Relaxed structures from a DFT study of these cases:
- an O vacancy with added 2 H near the interface of amorphous Al2O3 on amorphous SiO2
- an O vacancy near the interface of amorphous Al2O3 on amorphous SiO2

They can include metastable forms and reference structures, such as a clean host or a free molecule. Learned potentials proposed many of the starting structures, and made any amorphous part.

A periodic cell (Al52H2O147Si35, charge +2), relaxed in r2SCAN:
236
Lattice="11 0 0 0 11 0 0 0 24.3453" pbc="T T T"
Al 2.39 8.454 0.011
Al 5.384 1.061 0.098
Al 2.517 2.945 0.13
O 2.909 6.392 0.223
Si 7.12 7.481 0.231
O 1.049 2.004 0.327
O 4.185 8.778 0.332
Si 8.916 5.236 0.424
O 4.112 2.225 0.49
O 2.348 10.359 0.54
Al 6.028 4.887 0.596
Al 0.833 0.269 0.688
Al 10.538 2.884 0.811
O 9.493 1.585 1.155
O 7.678 4.41 1.17
O 6.085 6.613 1.205
Al 9.859 7.828 1.189
O 8.099 8.383 1.212
Al 3.809 10.117 1.531
O 5.147 0.257 1.72
O 9.521 6.118 1.693
O 1.884 8.072 1.681
O 2.659 3.718 1.78
Al 2.417 6.408 1.938
O 5.461 4.19 2.108
Al 4.213 3.002 2.151
O 10.947 3.612 2.389
Al 8.515 1.32 2.507
O 0.624 10.954 2.462
O 10.524 8.601 2.562
Al 7.43 9.146 2.788
Al 1.26 9.283 2.816
O 7.512 10.891 2.769
Al 5.468 6.838 2.935
Al 7.159 4.163 3
Al 10.348 5.211 2.984
O 1.223 5.613 2.954
O 5.833 8.52 3.004
O 7.107 2.325 3.108
O 3.058 9.988 3.118
Al 5.949 0.91 3.23
Al 1.552 3.78 3.186
O 3.716 6.517 3.216
O 4.418 2.054 3.624
O 8.786 4.403 3.739
Al 0.319 0.962 3.853
O 9.605 1.444 3.922
O 1.615 2.123 3.983
O 6.397 5.666 3.995
O 8.407 8.413 4.041
Al 10.221 8.056 4.281
O 10.228 6.316 4.367
O 2.796 4.173 4.47
O 0.984 8.643 4.461
Al 3.863 10.388 4.606
O 5.551 10.909 4.671
Al 3.046 5.866 4.791
Al 3.174 2.421 4.972
Al 9.338 2.519 5.295
O 10.736 3.601 5.373
Al 9.283 5.186 5.373
O 0.266 10.975 5.386
O 3.568 8.877 5.512
O 3.027 0.618 5.585
Al 7.944 8.308 5.745
Al 6.29 5.979 5.79
O 4.38 5.91 5.948
Al 1.88 8.457 5.905
O 8.357 3.757 6.133
O 8.186 6.454 6.145
O 1.947 6.722 6.118
O 6.205 7.767 6.105
O 9.83 8.48 6.128
O 7.948 10.132 6.081
Al 6.456 0.089 6.225
Al 9.687 10.545 6.286
Al 1.597 0.257 6.517
O 9.518 1.361 6.619
O 6.518 1.714 6.679
O 3.507 3.044 6.701
Al 4.763 8.535 6.72
O 10.542 5.583 6.893
O 6.06 4.654 7.044
Al -0.001 3.886 7.06
Al 7.087 3.221 7.184
O 5.561 9.996 7.246
Al 4.285 4.619 7.258
O 1.716 9.628 7.304
Al 9.593 6.922 7.546
O 1.222 1.583 7.607
Al 1.343 6.083 7.688
O 1.536 4.322 7.764
O 10.056 10.564 8.045
Al 2.493 2.866 8.247
Al 10.48 1.357 8.253
O 10.098 3.129 8.383
O 3.956 8.565 8.377
O 3.258 6.016 8.45
H 3.639 6.934 8.478
O 0.213 7.27 8.544
O 8.613 8.124 8.493
O 8.643 5.708 8.751
Al 2.48 9.415 8.933
O 7.338 3.318 8.985
O 4.202 3.755 8.985
Al 5.675 9.51 8.967
Al 8.861 9.758 9.002
O 7.271 10.304 9.305
Al 8.959 4.078 9.354
Al 7.67 6.981 9.473
O 6.12 7.851 9.665
O 5.024 10.971 9.733
O 1.939 2.69 9.927
Al 5.821 3.624 9.878
O 2.461 10.855 9.912
O 10.888 0.976 10.076
H 1.879 5.168 10.227
Al 0.016 8.046 10.168
Al 3.651 5.185 10.261
O 1.776 8.326 10.278
Al 6.645 0.516 10.546
O 5.536 5.234 10.499
O 9.928 9.62 10.468
Al 1.633 1.194 10.795
O 8.377 0.82 10.906
O 9.757 4.087 10.885
Si 9.833 0.199 11.086
O 5.92 2.284 11.069
O 3.853 6.81 11.081
O 7.691 6.662 11.189
Al 4.028 10.742 11.158
Al 1.493 3.852 11.319
Al 5.753 6.914 11.289
O 10.228 7.15 11.341
Si 2.791 7.931 11.604
O 3.3 4.03 11.729
O 3.626 9.231 11.853
O 5.78 10.816 11.969
O 3.082 0.919 12.072
O 0.925 2.267 12.16
O 7.541 3.862 12.155
Si 8.943 6.921 12.259
Si 9.128 4.138 12.374
O 10.373 0.345 12.591
Si 6.396 2.86 12.602
O 0.872 4.888 12.571
O 1.889 7.347 12.772
O 5.918 7.693 12.846
O 9.163 5.57 13.108
O 8.488 8.14 13.199
Si 10.776 1.811 13.257
O 9.635 2.922 13.274
O 5.275 3.754 13.342
Si 3.666 3.952 13.341
Si 6.065 0.162 13.537
O 6.861 1.59 13.483
Si 1.572 5.934 13.558
Si 3.203 1.037 13.727
Si 6.996 8.322 13.874
O 3.048 2.62 14.037
O 3.029 5.274 14.018
O 4.63 0.462 14.2
O 6.849 9.934 14.163
O 2.093 0.11 14.417
O 0.099 1.598 14.801
O 0.611 6.324 14.763
O 6.984 7.642 15.32
Si 1.039 0.537 15.589
Si 10.962 6.451 16.231
O 0.206 10.309 16.156
O 9.763 5.385 16.453
O 10.346 7.931 16.463
O 1.854 1.268 16.743
Si 6.828 7.774 16.927
O 1.137 6.183 17.289
O 5.371 7.173 17.27
Si 10.655 9.285 17.287
O 7.028 9.358 17.362
O 8.133 1.125 17.62
O 7.795 6.689 17.625
O 1.634 3.646 17.693
Si 8.827 5.464 17.787
O 3.122 8.14 17.872
O 8.181 3.961 17.96
Si 1.845 2.114 18.107
O 9.396 9.901 18.06
Si 7.923 10.534 18.117
Si 1.84 5.134 18.28
O 3.409 5.547 18.308
Si 4.176 6.985 18.303
O 0.701 8.995 18.463
Si 8.001 2.471 18.598
O 3.268 1.943 18.863
Si 2.216 8.927 18.942
O 9.758 5.988 19.013
O 0.72 1.496 19.124
O 2.796 10.407 19.089
O 6.51 2.259 19.229
O 7.269 10.744 19.601
O 1.112 5.154 19.735
O 4.683 7.227 19.841
Si 3.341 0.684 19.887
O 9.051 2.381 19.858
Si 6.337 0.953 20.19
O 4.837 0.416 20.32
Si 10.673 5.66 20.308
O 2.318 8.124 20.347
Si 0.763 1.266 20.748
O 2.324 0.983 21.137
O 9.717 4.64 21.122
Si 3.653 7.542 21.055
Si 9.655 3.057 21.215
O 10.803 0.103 21.309
O 0.198 2.602 21.446
O 0.014 6.767 21.401
O 6.681 1.419 21.676
O 3.374 6.242 21.953
O 4.293 8.68 22.016
O 9.887 8.889 22.146
O 8.791 2.646 22.518
Si 0.017 7.818 22.603
Si 10.011 10.432 22.562
O 8.537 0.042 22.814
Si 7.76 1.452 22.858
O 1.506 8.366 22.91
O 2.494 4.123 23.266
Si 3.444 5.409 23.321
Si 5.046 9.207 23.307
O 5.123 10.78 23.353
O 6.451 8.409 23.487
O 4.974 4.952 23.63
O 7.986 6.277 23.888
O 10.771 10.474 23.98
O 10.517 7.297 24.062
O 6.934 1.756 24.22
O 10.026 4.268 24.229

A periodic cell (Al52H2O147Si35, charge +3, net moment 1 μB), relaxed in r2SCAN:
236
Lattice="11 0 0 0 11 0 0 0 24.3453" pbc="T T T"
Al 2.426 8.42 0.028
Al 5.364 1.044 0.126
Al 2.519 2.955 0.148
O 2.905 6.393 0.216
Si 7.118 7.455 0.238
O 1.062 1.997 0.346
Si 8.901 5.195 0.42
O 4.219 8.745 0.356
O 4.102 2.218 0.51
O 2.393 10.327 0.544
Al 6.017 4.867 0.608
Al 0.899 0.256 0.698
Al 10.542 2.864 0.823
O 9.457 1.592 1.145
O 7.668 4.388 1.174
O 6.082 6.592 1.208
Al 9.839 7.817 1.207
O 8.088 8.363 1.223
Al 3.84 10.071 1.571
O 5.149 0.244 1.737
O 9.556 6.092 1.651
O 1.879 8.049 1.682
O 2.66 3.738 1.788
Al 2.417 6.382 1.948
O 5.457 4.178 2.12
Al 4.203 2.999 2.175
O 10.945 3.6 2.386
Al 8.511 1.312 2.524
O 0.637 10.937 2.454
O 10.521 8.592 2.565
Al 7.415 9.138 2.803
Al 1.264 9.26 2.828
O 7.51 10.882 2.775
O 1.206 5.598 2.946
Al 5.462 6.827 2.946
Al 7.152 4.155 3.018
Al 10.342 5.202 2.985
O 5.809 8.517 2.982
O 7.106 2.317 3.122
O 3.056 9.963 3.136
Al 1.546 3.771 3.201
O 3.711 6.5 3.223
Al 5.945 0.905 3.252
O 4.419 2.046 3.638
O 8.786 4.413 3.722
Al 0.331 0.941 3.858
O 9.619 1.434 3.917
O 1.623 2.108 3.971
O 6.394 5.658 4
O 8.394 8.39 4.042
Al 10.216 8.049 4.292
O 10.224 6.308 4.362
O 2.791 4.165 4.476
O 0.984 8.619 4.465
Al 3.861 10.369 4.627
O 5.549 10.89 4.678
Al 3.052 5.855 4.813
Al 3.174 2.408 4.986
Al 9.348 2.491 5.308
O 10.739 3.583 5.368
Al 9.287 5.171 5.377
O 0.272 10.958 5.384
O 3.566 8.856 5.522
O 3.023 0.606 5.59
Al 6.296 5.966 5.802
Al 7.946 8.294 5.755
Al 1.876 8.441 5.916
O 4.388 5.897 5.96
O 8.353 3.736 6.113
O 8.19 6.439 6.15
O 1.948 6.705 6.124
O 6.206 7.754 6.104
O 9.833 8.48 6.119
O 7.948 10.117 6.082
Al 6.457 0.073 6.235
Al 9.691 10.518 6.293
Al 1.596 0.242 6.527
O 9.523 1.335 6.623
O 6.52 1.701 6.673
O 3.509 3.031 6.705
Al 4.763 8.515 6.73
O 10.539 5.562 6.886
O 6.066 4.638 7.049
Al 0.006 3.869 7.06
Al 7.093 3.204 7.184
O 5.559 9.979 7.249
Al 4.292 4.602 7.268
O 1.715 9.614 7.309
O 1.222 1.572 7.61
Al 9.593 6.888 7.563
Al 1.354 6.067 7.702
O 1.539 4.307 7.767
O 10.062 10.544 8.05
Al 10.483 1.339 8.261
Al 2.496 2.853 8.255
O 10.097 3.112 8.379
O 3.955 8.55 8.384
O 3.257 6.005 8.456
H 3.637 6.923 8.487
O 0.212 7.248 8.545
O 8.613 8.106 8.487
O 8.645 5.689 8.757
Al 2.483 9.408 8.938
O 7.342 3.301 8.984
O 4.201 3.741 8.988
Al 5.677 9.498 8.972
Al 8.862 9.739 9.004
O 7.274 10.291 9.304
Al 8.963 4.058 9.36
Al 7.669 6.965 9.472
O 6.121 7.837 9.661
O 5.028 10.963 9.733
O 1.937 2.68 9.932
Al 5.824 3.613 9.877
O 2.465 10.849 9.915
O 10.891 0.96 10.081
H 1.875 5.16 10.23
Al 0.019 8.033 10.167
Al 3.65 5.173 10.264
O 1.777 8.317 10.276
Al 6.648 0.508 10.543
O 5.535 5.223 10.495
O 9.926 9.602 10.471
Al 1.634 1.183 10.8
O 8.379 0.809 10.905
O 9.771 4.07 10.888
Si 9.832 0.182 11.087
O 5.92 2.277 11.07
O 3.853 6.799 11.083
O 7.692 6.649 11.188
Al 4.031 10.737 11.158
Al 1.486 3.842 11.32
Al 5.752 6.904 11.283
O 10.233 7.13 11.337
Si 2.794 7.925 11.6
O 3.295 4.024 11.732
O 3.63 9.224 11.85
O 5.784 10.812 11.969
O 3.086 0.912 12.079
O 7.547 3.856 12.145
O 0.925 2.255 12.168
Si 8.946 6.908 12.252
Si 9.133 4.128 12.374
O 10.369 0.331 12.594
Si 6.399 2.859 12.597
O 0.869 4.879 12.576
O 1.89 7.344 12.77
O 5.92 7.697 12.833
O 9.164 5.561 13.11
O 8.498 8.135 13.188
Si 10.769 1.798 13.255
O 9.634 2.915 13.283
O 5.279 3.756 13.339
Si 3.669 3.951 13.34
Si 6.075 0.164 13.532
O 6.867 1.593 13.482
Si 1.574 5.93 13.548
Si 3.218 1.038 13.729
Si 7.004 8.328 13.847
O 3.057 2.619 14.046
O 3.026 5.271 14.022
O 4.643 0.46 14.206
O 6.863 9.935 14.158
O 2.116 0.115 14.441
O 0.085 1.575 14.803
O 0.606 6.332 14.752
O 6.988 7.643 15.298
Si 1.046 0.539 15.588
Si 10.949 6.468 16.204
O 0.254 10.288 16.17
O 9.764 5.387 16.45
O 10.302 7.936 16.453
O 1.816 1.29 16.764
Si 6.837 7.806 16.89
O 1.125 6.245 17.278
O 5.37 7.252 17.27
Si 10.656 9.278 17.277
O 7.059 9.383 17.327
O 8.125 1.15 17.61
O 1.696 3.713 17.643
O 7.774 6.7 17.61
Si 8.811 5.477 17.763
O 3.145 8.237 17.912
O 8.15 3.983 17.952
Si 1.866 2.186 18.083
O 9.416 9.938 18.051
Si 7.938 10.554 18.093
Si 1.854 5.197 18.246
O 3.413 5.632 18.298
Si 4.19 7.059 18.319
O 0.671 8.934 18.475
Si 7.985 2.491 18.581
O 3.29 1.966 18.827
O 9.727 6.003 19.004
Si 2.178 8.957 18.982
O 0.73 1.679 19.158
O 6.506 2.258 19.239
O 2.641 10.472 19.172
O 7.279 10.742 19.579
O 1.116 5.192 19.702
O 9.044 2.424 19.839
Si 3.325 0.737 19.881
O 4.7 7.269 19.857
O 4.82 0.371 20.247
Si 6.319 0.924 20.163
Si 10.685 5.707 20.272
O 2.32 8.125 20.367
Si 0.79 1.363 20.755
O 2.356 1.134 21.148
O 9.757 4.679 21.106
Si 3.662 7.545 21.074
Si 9.588 3.106 21.21
O 10.875 0.128 21.256
O 10.998 6.825 21.364
O 0.093 2.581 21.559
O 6.622 1.367 21.666
O 3.379 6.228 21.945
O 4.28 8.677 22.05
O 9.935 8.973 22.089
O 8.608 2.789 22.449
Si 10.07 10.518 22.537
Si 0.029 7.861 22.578
O 8.618 0.172 22.753
Si 7.71 1.501 22.838
O 1.523 8.348 22.924
O 2.485 4.119 23.267
Si 3.444 5.4 23.32
Si 5.065 9.19 23.331
O 5.145 10.762 23.368
O 6.469 8.387 23.479
O 4.969 4.937 23.633
O 7.989 6.254 23.888
O 10.83 10.533 23.939
O 10.45 7.396 24.016
O 6.903 1.76 24.207
O 10.008 4.225 24.208

A periodic cell (Al52H2O147Si35, charge +4), relaxed in r2SCAN:
236
Lattice="11 0 0 0 11 0 0 0 24.3453" pbc="T T T"
Al 5.32 1.007 0.149
Al 2.431 8.271 0.08
Al 2.487 2.936 0.222
O 2.906 6.302 0.273
Si 7.095 7.389 0.251
O 1.062 1.934 0.396
O 4.224 8.65 0.366
Si 8.884 5.12 0.452
O 4.063 2.184 0.578
Al 6.001 4.804 0.627
O 2.393 10.206 0.562
Al 0.936 0.175 0.681
Al 10.532 2.797 0.831
O 9.403 1.544 1.085
O 7.653 4.325 1.229
O 6.049 6.532 1.216
Al 9.812 7.724 1.257
O 8.065 8.277 1.255
Al 3.847 9.971 1.58
O 5.122 0.175 1.745
O 9.536 5.992 1.702
O 1.876 7.912 1.737
O 2.609 3.743 1.869
Al 2.411 6.234 2.026
O 5.428 4.133 2.149
Al 4.153 2.979 2.232
O 10.914 3.542 2.395
O 0.638 10.836 2.424
Al 8.481 1.244 2.477
O 10.504 8.538 2.584
Al 7.379 9.086 2.806
Al 1.263 9.16 2.835
O 7.484 10.825 2.755
Al 7.106 4.082 3.04
Al 10.366 5.131 3.033
Al 5.432 6.774 2.95
O 5.766 8.471 2.982
O 7.088 2.25 3.112
O 1.189 5.526 3.087
O 3.053 9.855 3.141
Al 5.925 0.844 3.242
O 3.707 6.393 3.314
Al 1.47 3.696 3.357
O 4.422 1.98 3.652
Al 0.33 0.842 3.807
O 9.639 1.396 3.835
O 1.637 1.982 3.945
O 8.747 4.203 3.884
O 6.413 5.631 3.987
O 8.364 8.416 4.076
O 10.084 6.318 4.29
Al 10.18 8.056 4.322
O 0.965 8.562 4.496
O 2.821 4.039 4.558
Al 3.869 10.254 4.621
O 5.539 10.849 4.688
Al 3.058 5.738 4.921
Al 3.164 2.257 4.97
Al 9.452 2.707 5.02
O 10.96 3.676 5.143
O 0.22 10.896 5.346
Al 9.227 5.319 5.413
O 2.992 0.479 5.562
O 3.565 8.779 5.559
Al 6.291 5.947 5.785
Al 7.921 8.299 5.789
Al 1.872 8.364 5.936
O 4.405 5.714 6.087
O 6.145 7.739 6.099
O 7.963 10.142 6.064
Al 6.457 0.069 6.224
O 8.09 6.444 6.168
O 1.99 6.648 6.19
O 9.796 8.345 6.156
Al 9.616 10.772 6.214
O 8.774 3.828 6.328
Al 1.554 0.144 6.489
O 9.616 1.549 6.47
O 6.7 1.682 6.662
O 3.551 2.797 6.739
O 6.264 4.406 6.763
Al 4.749 8.513 6.795
Al 10.866 3.914 6.905
O 10.54 5.652 6.851
Al 4.551 4.223 7.097
Al 7.402 3.134 7.169
O 1.683 9.557 7.317
O 5.571 9.984 7.256
O 1.214 1.486 7.561
O 1.489 4.265 7.589
Al 9.649 7.015 7.56
Al 1.316 6.029 7.761
O 9.975 10.696 7.964
Al 2.338 2.811 8.114
Al 10.508 1.418 8.225
O 10.213 3.172 8.418
O 3.955 8.579 8.436
O 8.584 8.183 8.456
O 0.195 7.296 8.582
O 8.722 5.783 8.813
O 2.884 6.12 8.823
H 3.312 7.011 8.757
O 4.446 3.968 8.89
Al 2.482 9.446 8.939
O 7.502 3.378 8.962
Al 5.697 9.555 8.989
Al 8.864 9.812 8.95
O 7.288 10.364 9.288
Al 9.101 4.155 9.375
Al 7.714 7.048 9.502
O 5.053 0.035 9.714
O 6.157 7.915 9.691
O 1.972 2.759 9.846
Al 6.002 3.745 9.831
O 2.489 10.908 9.88
O 10.933 1.009 10.039
H 1.056 5.194 10.134
Al 3.862 5.29 10.197
Al 0.044 8.089 10.197
O 1.801 8.385 10.304
O 9.953 9.668 10.4
Al 6.677 0.587 10.511
O 5.68 5.333 10.529
Al 1.671 1.256 10.743
O 8.416 0.886 10.863
O 9.867 4.111 10.936
Si 9.861 0.242 11.038
O 5.987 2.368 10.983
O 3.93 6.879 11.126
Al 4.057 10.814 11.129
Al 1.298 3.9 11.233
O 7.757 6.798 11.231
Al 5.825 7.031 11.33
O 10.298 7.256 11.445
O 3.174 4.234 11.551
Si 2.844 8.006 11.606
O 3.665 9.314 11.854
O 3.104 1.008 12.014
O 5.812 10.917 11.954
O 0.905 2.325 12.114
O 7.588 3.943 12.103
Si 8.99 7.021 12.321
Si 9.163 4.206 12.404
Si 6.415 2.95 12.519
O 0.86 4.994 12.545
O 10.38 0.383 12.554
O 1.916 7.445 12.774
O 5.957 7.828 12.868
O 5.229 3.859 13.131
O 9.18 5.637 13.136
Si 10.769 1.838 13.233
Si 3.625 4.062 13.168
O 9.658 2.984 13.303
O 8.534 8.227 13.281
Si 6.089 0.28 13.518
O 6.87 1.719 13.451
Si 1.592 6.038 13.535
Si 3.223 1.146 13.664
O 3.026 2.74 13.897
O 3.042 5.359 13.935
Si 7.026 8.449 13.898
O 4.651 0.605 14.166
O 6.874 10.063 14.178
O 2.139 0.203 14.375
O 0.092 1.595 14.776
O 0.617 6.364 14.752
O 6.963 7.743 15.336
Si 1.071 0.562 15.549
O 0.307 10.286 16.123
Si 10.954 6.481 16.214
O 9.761 5.408 16.454
O 10.322 7.955 16.45
O 1.836 1.3 16.735
Si 6.826 7.834 16.932
Si 10.68 9.312 17.25
O 1.128 6.227 17.279
O 5.372 7.247 17.315
O 7.042 9.401 17.391
O 8.088 1.179 17.61
O 7.786 6.725 17.613
O 1.645 3.687 17.663
Si 8.811 5.492 17.775
O 3.111 8.161 17.927
O 8.14 4.003 17.962
O 9.428 9.997 17.985
Si 1.848 2.158 18.084
Si 7.94 10.584 18.105
Si 1.842 5.169 18.251
O 3.413 5.571 18.284
Si 4.178 7.002 18.339
O 0.667 8.965 18.471
Si 7.97 2.513 18.593
O 3.268 1.95 18.838
O 9.728 5.999 19.021
Si 2.172 8.928 18.992
O 0.71 1.609 19.134
O 2.7 10.426 19.135
O 6.499 2.276 19.271
O 7.315 10.773 19.606
O 1.117 5.194 19.712
O 9.035 2.417 19.838
Si 3.322 0.706 19.876
O 4.659 7.201 19.885
O 4.825 0.369 20.249
Si 6.32 0.928 20.182
Si 10.681 5.685 20.291
O 2.295 8.11 20.389
Si 0.757 1.293 20.735
O 2.322 1.05 21.131
O 9.755 4.645 21.11
Si 3.629 7.505 21.102
O 10.823 0.061 21.204
Si 9.59 3.072 21.221
O 10.989 6.779 21.408
O 0.086 2.523 21.546
O 6.603 1.361 21.694
O 3.342 6.2 21.994
O 4.273 8.639 22.055
O 9.906 8.912 22.139
O 8.601 2.749 22.455
Si 10.044 10.472 22.51
Si 10.995 7.805 22.633
O 8.594 0.131 22.763
Si 7.698 1.469 22.867
O 1.496 8.281 22.985
O 2.465 4.062 23.305
Si 3.434 5.335 23.348
Si 5.055 9.134 23.345
O 5.125 10.709 23.399
O 6.465 8.334 23.49
O 4.96 4.865 23.645
O 7.961 6.171 23.922
O 10.841 10.541 23.893
O 10.424 7.315 24.066
O 6.866 1.726 24.225
O 9.985 4.157 24.217

A periodic cell (Al52H2O147Si35), relaxed in r2SCAN:
236
Lattice="11 0 0 0 11 0 0 0 24.3453" pbc="T T T"
Al 2.538 8.376 0.116
Al 5.433 0.936 0.204
Al 2.653 2.937 0.19
Si 7.236 7.37 0.248
O 3.018 6.253 0.278
O 4.351 8.559 0.314
O 1.23 1.951 0.45
Si 9.018 5.115 0.467
O 4.188 2.144 0.574
Al 6.121 4.878 0.712
O 2.622 10.162 0.728
Al 1.181 0.175 0.761
Al 10.678 2.804 0.864
O 8.222 8.362 1.144
O 9.531 1.597 1.158
O 7.779 4.323 1.221
Al 9.953 7.748 1.221
O 6.285 6.563 1.321
O 9.685 6.027 1.69
O 5.24 0.162 1.802
O 2.781 3.76 1.828
O 2.018 7.888 1.755
Al 4.243 9.686 1.8
Al 2.616 6.245 2.025
O 5.558 4.073 2.145
Al 4.295 2.93 2.232
O 0.095 3.621 2.395
Al 8.562 1.304 2.511
O 0.776 10.825 2.479
O 10.653 8.53 2.563
Al 7.475 9.149 2.646
O 5.758 8.656 2.666
O 7.593 10.863 2.772
Al 1.438 9.161 2.856
Al 7.208 4.093 3.077
Al 10.438 5.149 3.055
O 7.17 2.257 3.204
O 1.446 5.543 3.225
Al 5.997 0.834 3.316
Al 1.653 3.654 3.261
O 3.873 6.457 3.331
O 3.217 9.734 3.254
Al 5.619 6.975 3.376
O 4.494 1.953 3.681
O 8.893 4.329 3.737
Al 0.384 0.812 3.863
O 9.704 1.376 3.87
O 1.716 1.945 3.883
O 8.405 8.303 3.861
O 6.486 5.494 4.082
Al 10.279 8.035 4.268
O 10.211 6.292 4.362
O 2.905 3.96 4.533
O 1.053 8.581 4.502
O 5.565 10.786 4.706
Al 2.955 5.712 4.761
Al 3.929 10.127 4.798
Al 3.187 2.178 4.972
O 6.059 7.692 5.203
Al 9.477 2.389 5.286
Al 9.143 5.216 5.345
O 10.965 3.296 5.408
O 0.22 10.899 5.413
Al 7.883 8.227 5.546
O 2.984 0.405 5.611
O 3.617 8.636 5.706
Al 6.229 5.917 5.931
O 4.267 5.679 6.001
Al 1.913 8.323 5.965
O 9.795 8.45 6.022
O 7.926 10.009 5.959
O 8.466 3.631 6.08
O 8.073 6.463 6.144
O 1.881 6.576 6.087
Al 9.644 10.376 6.343
Al 6.45 10.894 6.274
Al 1.536 0.12 6.561
O 9.436 1.231 6.635
O 3.418 2.732 6.746
O 6.495 1.51 6.758
O 6.072 4.286 6.773
O 10.322 5.462 6.784
Al 4.963 8.035 6.777
Al 10.899 3.843 7.033
Al 4.354 4.222 7.032
Al 7.203 2.998 7.104
O 5.588 9.666 7.153
O 1.584 9.495 7.325
Al 9.487 6.821 7.615
O 1.14 1.422 7.685
O 1.472 4.253 7.715
Al 1.421 5.995 7.676
O 9.938 10.445 8.126
Al 2.321 2.769 8.235
Al 10.357 1.244 8.279
O 10.045 3.064 8.386
O 8.472 8.088 8.43
O 0.178 7.031 8.457
O 3.813 8.65 8.576
H 3.342 7.146 8.725
O 8.561 5.674 8.789
O 2.905 6.221 8.764
O 7.331 3.304 8.897
O 4.162 3.901 8.858
Al 5.468 9.562 8.921
Al 2.274 9.374 8.99
Al 8.683 9.677 9.121
O 7.112 10.458 9.143
Al 7.263 6.963 9.184
Al 8.929 4.048 9.358
O 4.829 0.115 9.588
Al 5.811 3.761 9.681
O 1.728 2.76 9.929
O 6.007 8.128 9.86
O 2.228 10.852 9.932
O 10.658 1 10.141
Al 3.757 5.352 10.16
Al 0.397 7.002 10.202
Al 6.472 0.662 10.342
H 1.036 5.442 10.272
O 5.569 5.382 10.331
O 1.728 8.189 10.306
O 9.255 9.865 10.743
Al 1.393 1.225 10.784
O 8.092 1.249 10.813
O 5.723 2.463 10.902
O 9.84 4.11 10.9
O 7.592 6.787 11.043
Al 3.856 10.828 11.032
Si 9.423 0.4 11.125
O 3.877 6.862 11.209
O 10.14 7.343 11.234
Al 1.092 3.919 11.284
Al 5.757 7.111 11.321
O 3.019 4.301 11.515
Si 2.77 7.99 11.624
O 5.635 10.972 11.822
O 3.508 9.348 11.862
O 2.923 1.017 11.971
O 7.507 3.948 11.965
Si 8.818 7.112 12.082
O 0.718 2.317 12.194
Si 9.054 4.294 12.344
Si 6.28 3.012 12.383
O 9.909 0.604 12.662
O 0.721 4.944 12.662
O 1.795 7.396 12.745
O 5.866 7.785 12.927
O 5.151 3.987 13.031
O 9.032 5.762 12.974
Si 3.538 4.121 13.104
O 8.425 8.292 13.107
Si 10.537 1.951 13.307
Si 5.937 0.311 13.381
O 6.664 1.781 13.354
O 9.526 3.19 13.397
Si 3.093 1.175 13.6
Si 1.485 6.014 13.566
O 2.994 2.776 13.835
Si 6.981 8.497 13.839
O 2.962 5.376 13.942
O 6.76 10.119 14.046
O 4.504 0.566 14.082
O 1.984 0.306 14.367
O 10.921 1.675 14.841
O 0.583 6.436 14.807
O 7.062 7.87 15.32
Si 0.953 0.667 15.571
O 0.253 10.37 16.179
Si 10.948 6.558 16.27
O 9.777 5.466 16.523
O 10.314 8.027 16.52
O 1.757 1.405 16.733
Si 6.875 7.919 16.916
O 5.403 7.334 17.243
O 1.145 6.325 17.315
Si 10.693 9.374 17.326
O 7.09 9.488 17.391
O 1.75 3.787 17.649
O 7.804 6.801 17.63
O 8.154 1.254 17.683
Si 8.831 5.579 17.846
O 3.207 8.34 17.942
Si 1.881 2.252 18.085
O 8.175 4.081 18.053
O 9.462 10.047 18.102
Si 7.978 10.653 18.153
Si 1.877 5.266 18.27
O 3.435 5.711 18.279
Si 4.232 7.133 18.306
O 0.732 9.023 18.497
Si 8.024 2.58 18.684
O 3.327 1.972 18.763
Si 2.232 9.002 19.041
O 9.761 6.116 19.068
O 0.771 1.771 19.183
O 2.679 10.51 19.301
O 6.557 2.345 19.358
O 7.32 10.814 19.634
O 1.126 5.217 19.714
O 4.764 7.262 19.843
Si 3.369 0.82 19.909
O 9.097 2.478 19.916
O 4.864 0.485 20.293
Si 6.38 0.992 20.259
Si 10.711 5.753 20.334
O 2.39 8.097 20.378
Si 0.838 1.453 20.792
Si 3.744 7.532 21.086
O 0.025 0.143 21.239
O 2.427 1.308 21.155
O 9.76 4.737 21.151
Si 9.622 3.164 21.305
O 0.104 6.844 21.42
O 0.131 2.646 21.613
O 6.718 1.311 21.773
O 3.519 6.218 21.988
O 4.414 8.683 21.993
O 10.092 9 22.185
O 8.627 2.836 22.528
Si 10.265 10.55 22.562
Si 0.165 7.873 22.652
O 8.821 0.228 22.814
Si 7.82 1.485 22.932
O 1.685 8.319 22.977
O 2.684 4.04 23.251
Si 5.181 9.086 23.328
Si 3.6 5.354 23.355
O 6.573 8.251 23.445
O 5.288 10.653 23.433
O 5.137 4.938 23.677
O 8.142 6.184 23.915
O 0.104 10.613 23.919
O 10.631 7.338 24.075
O 6.986 1.655 24.301
O 10.148 4.17 24.252
